Relaxed point defects in Zn2SnO4 (P4122)

Each is one defect in a periodic cell, named by the atoms that it adds and removes. Nearby atoms may have rearranged, and its site needn't be the most stable one. Unless it was free, the lattice is the bulk crystal's, which may come from another functional.

O in place of one Sn atom (O65Sn15Zn32, charge -6), loosely relaxed in r2SCAN:
112
Lattice="6.1332 6.1332 -8.6157 6.1332 -6.1332 -8.6157 -6.1332 6.1332 -8.6157" pbc="T T T"
Zn 4.755 6.106 -23.713
O 4.521 3.194 -21.696
Zn 6.154 4.725 -21.596
O 4.532 6.055 -21.633
O 7.677 3.191 -21.375
Zn 4.583 7.649 -20.481
O 6.137 4.718 -19.622
O 2.927 4.583 -19.499
O 3.022 1.608 -19.391
O 8.984 1.551 -19.317
Sn 1.49 3.002 -19.314
O 2.944 7.681 -19.294
Sn 7.365 3.109 -19.14
Zn 4.623 4.55 -18.21
Zn 4.527 1.765 -17.867
O 6.011 3.262 -17.545
O 1.134 3.042 -17.383
O 8.422 3.21 -17.356
Sn 9.248 1.383 -17.257
O 1.581 6.16 -17.278
O 1.554 9.003 -17.324
O 4.628 -0.001 -17.19
O 10.734 -0.007 -17.152
Sn 3.046 7.554 -17.209
Zn 0.236 1.322 -17.13
O 4.573 6.246 -17.134
O 3.649 3.348 -16.923
Zn 7.332 4.378 -16.316
Zn 1.796 4.384 -16.237
Zn 4.683 0.113 -15.25
O 9.364 1.522 -15.153
Sn 4.579 3.048 -15.155
Sn -1.395 3.025 -15.12
Zn -1.331 6.026 -15.116
O -0.075 7.66 -15.11
O 3.159 7.721 -15.131
Sn -1.463 9.163 -15.114
O 6.043 -1.57 -15.005
O -0.057 1.502 -15.017
O 6.011 1.63 -14.983
O 0.005 4.507 -15.01
Zn 4.686 6.14 -15.002
O -0.077 10.637 -15.03
O 3.284 1.53 -14.859
O 5.987 4.588 -14.938
O 3.157 4.705 -14.82
Zn 7.663 1.54 -14.075
Zn 1.616 1.563 -14.011
Zn 1.532 7.689 -13.879
O 4.524 -2.964 -12.996
O -1.559 3.145 -13.017
O -1.554 5.987 -13.038
O 7.714 -2.942 -12.851
Sn 3.038 -1.471 -12.885
Sn 9.177 -1.455 -12.935
Zn 6.114 -1.382 -12.918
O 1.563 -0.065 -12.895
O 4.557 -0.131 -12.923
O 7.701 -0.066 -12.894
O 4.552 3.258 -12.946
Zn 0.034 4.694 -12.938
Zn 6.114 4.747 -12.893
O 4.559 6.108 -12.891
O 7.739 3.145 -12.842
O 1.577 3.207 -12.77
Sn 3.076 4.72 -12.809
O 1.539 6.059 -12.774
Zn -1.643 7.651 -12.054
Zn 4.574 1.549 -11.951
O 6.166 -1.611 -10.88
O 2.9 -1.539 -10.855
O -3.169 4.48 -10.901
O 6.213 4.503 -10.859
O -0.059 7.691 -10.933
Zn 7.486 -0.079 -10.758
Zn 1.374 0.012 -10.819
Sn 7.576 3.029 -10.784
O 0.04 4.53 -10.809
O 2.965 4.499 -10.768
O 6.196 1.522 -10.732
O 0.047 1.588 -10.701
O 2.923 1.557 -10.673
Sn 1.442 3.072 -10.724
Zn -4.541 6.166 -10.658
Zn 1.189 6.2 -10.639
Zn 4.542 -1.746 -9.674
Zn -1.592 4.622 -9.652
Zn 4.659 4.564 -9.68
O 1.502 0.044 -8.667
O 1.57 2.892 -8.664
O -4.699 5.995 -8.745
O 1.655 6.145 -8.693
O 4.563 -0.012 -8.58
Sn 3.047 1.345 -8.615
Zn 6.135 1.298 -8.622
Zn -0.015 1.389 -8.589
O 4.732 -3.384 -8.525
O 4.554 2.849 -8.549
O -1.604 2.921 -8.505
Zn -4.547 4.594 -7.551
Zn 1.498 4.626 -7.547
O 3.183 1.534 -6.554
O -0.093 1.571 -6.475
O 3.255 -1.626 -6.389
Sn -1.47 3.082 -6.436
O 3.172 4.511 -6.401
O -2.978 4.495 -6.339
Zn 1.53 1.529 -5.337
Sn 3.07 -1.513 -4.36
O 1.605 -0.113 -4.265
Zn -1.576 1.58 -3.139
O 0.133 1.49 -2.242

O in place of one Sn atom (O65Sn15Zn32, charge -5, atomic moments summing to 0.9 μB), loosely relaxed in r2SCAN:
112
Lattice="6.1332 6.1332 -8.6157 6.1332 -6.1332 -8.6157 -6.1332 6.1332 -8.6157" pbc="T T T"
Zn 4.78 6.12 -23.706
O 4.54 3.209 -21.694
Zn 6.158 4.728 -21.583
O 4.55 6.05 -21.617
O 7.669 3.179 -21.367
Zn 4.577 7.661 -20.484
O 6.155 4.658 -19.562
O 2.937 4.588 -19.498
O 3.007 1.581 -19.426
O 8.981 1.548 -19.319
Sn 1.511 3.013 -19.283
O 2.944 7.682 -19.289
Sn 7.405 3.079 -19.185
Zn 4.62 4.589 -18.251
Zn 4.458 1.584 -17.918
Sn 9.238 1.364 -17.261
O 1.237 3.043 -17.319
O 8.22 3.109 -17.325
O 5.917 3.313 -17.29
O 1.559 6.179 -17.272
O 1.559 9.014 -17.321
O 10.763 0.022 -17.165
Sn 3.042 7.556 -17.206
Zn 0.243 1.334 -17.133
O 3.731 3.227 -17.097
O 4.565 6.235 -17.142
Zn 1.637 4.489 -16.162
Zn 7.482 4.485 -16.185
Zn 4.696 0.089 -15.225
O 9.372 1.518 -15.162
Sn 4.663 3.037 -15.23
Sn -1.42 3.032 -15.124
Zn -1.375 6.076 -15.116
O -0.077 7.68 -15.117
O 3.161 7.706 -15.13
Sn -1.457 9.188 -15.122
O 6.053 -1.592 -14.976
O -0.05 1.534 -15.035
O 6.035 1.583 -14.958
O -0.053 4.545 -15.012
Zn 4.703 6.133 -15.019
O -0.066 10.656 -15.029
O 3.317 1.549 -14.934
O 3.174 4.645 -14.915
O 6.012 4.605 -14.909
Zn 7.682 1.536 -14.052
Zn 1.657 1.553 -14.05
Zn 1.533 7.69 -13.902
O 4.523 -2.975 -12.98
O -1.579 3.159 -13.035
O 4.554 3.254 -12.982
O -1.571 6 -13.048
Sn 3.042 -1.482 -12.873
Sn 9.177 -1.453 -12.936
Zn 6.117 -1.393 -12.902
O 1.567 -0.071 -12.889
O 4.554 -0.14 -12.895
O 7.704 -0.068 -12.88
Zn 0.01 4.698 -12.933
Sn 3.07 4.693 -12.876
Zn 6.096 4.744 -12.88
O 4.536 6.104 -12.914
O 7.721 -2.942 -12.823
O 7.743 3.145 -12.834
O 1.566 3.2 -12.811
O 1.532 6.05 -12.806
Zn -1.634 7.667 -12.073
Zn 4.585 1.567 -11.971
Zn 4.569 7.692 -11.753
O 6.196 -1.604 -10.853
O -3.172 4.479 -10.899
O 6.213 4.519 -10.852
O 2.892 -1.565 -10.829
Zn 7.497 -0.054 -10.765
Zn 1.382 0.008 -10.809
Sn 7.574 3.033 -10.776
Sn 1.447 3.066 -10.756
O 0.035 4.52 -10.838
O 2.961 4.497 -10.819
O -0.091 7.711 -10.834
O 6.191 1.534 -10.736
O 0.051 1.574 -10.714
O 2.925 1.556 -10.685
Zn -4.566 6.158 -10.654
Zn 1.196 6.178 -10.656
Zn 4.571 -1.682 -9.699
Zn -1.591 4.551 -9.666
Zn 4.63 4.584 -9.702
O 1.52 0.054 -8.662
O 1.563 2.898 -8.687
O -4.652 6.03 -8.732
O 1.676 6.104 -8.717
O 4.556 0.016 -8.579
Zn 6.125 1.337 -8.633
Zn -0.015 1.39 -8.593
Sn 3.048 1.384 -8.624
O 4.55 2.88 -8.555
O 4.664 -3.311 -8.54
O -1.596 2.894 -8.496
O -1.453 6.026 -8.547
Zn -4.536 4.608 -7.557
Zn 1.48 4.616 -7.543
O 3.187 1.55 -6.555
O -0.083 1.566 -6.476
O 3.194 -1.623 -6.4
Sn -1.466 3.068 -6.425
O 3.177 4.526 -6.399
O -2.976 4.483 -6.323
Zn 1.531 1.546 -5.327
Sn 3.052 -1.499 -4.351
O 1.589 -0.102 -4.258
O 0.124 1.519 -2.18
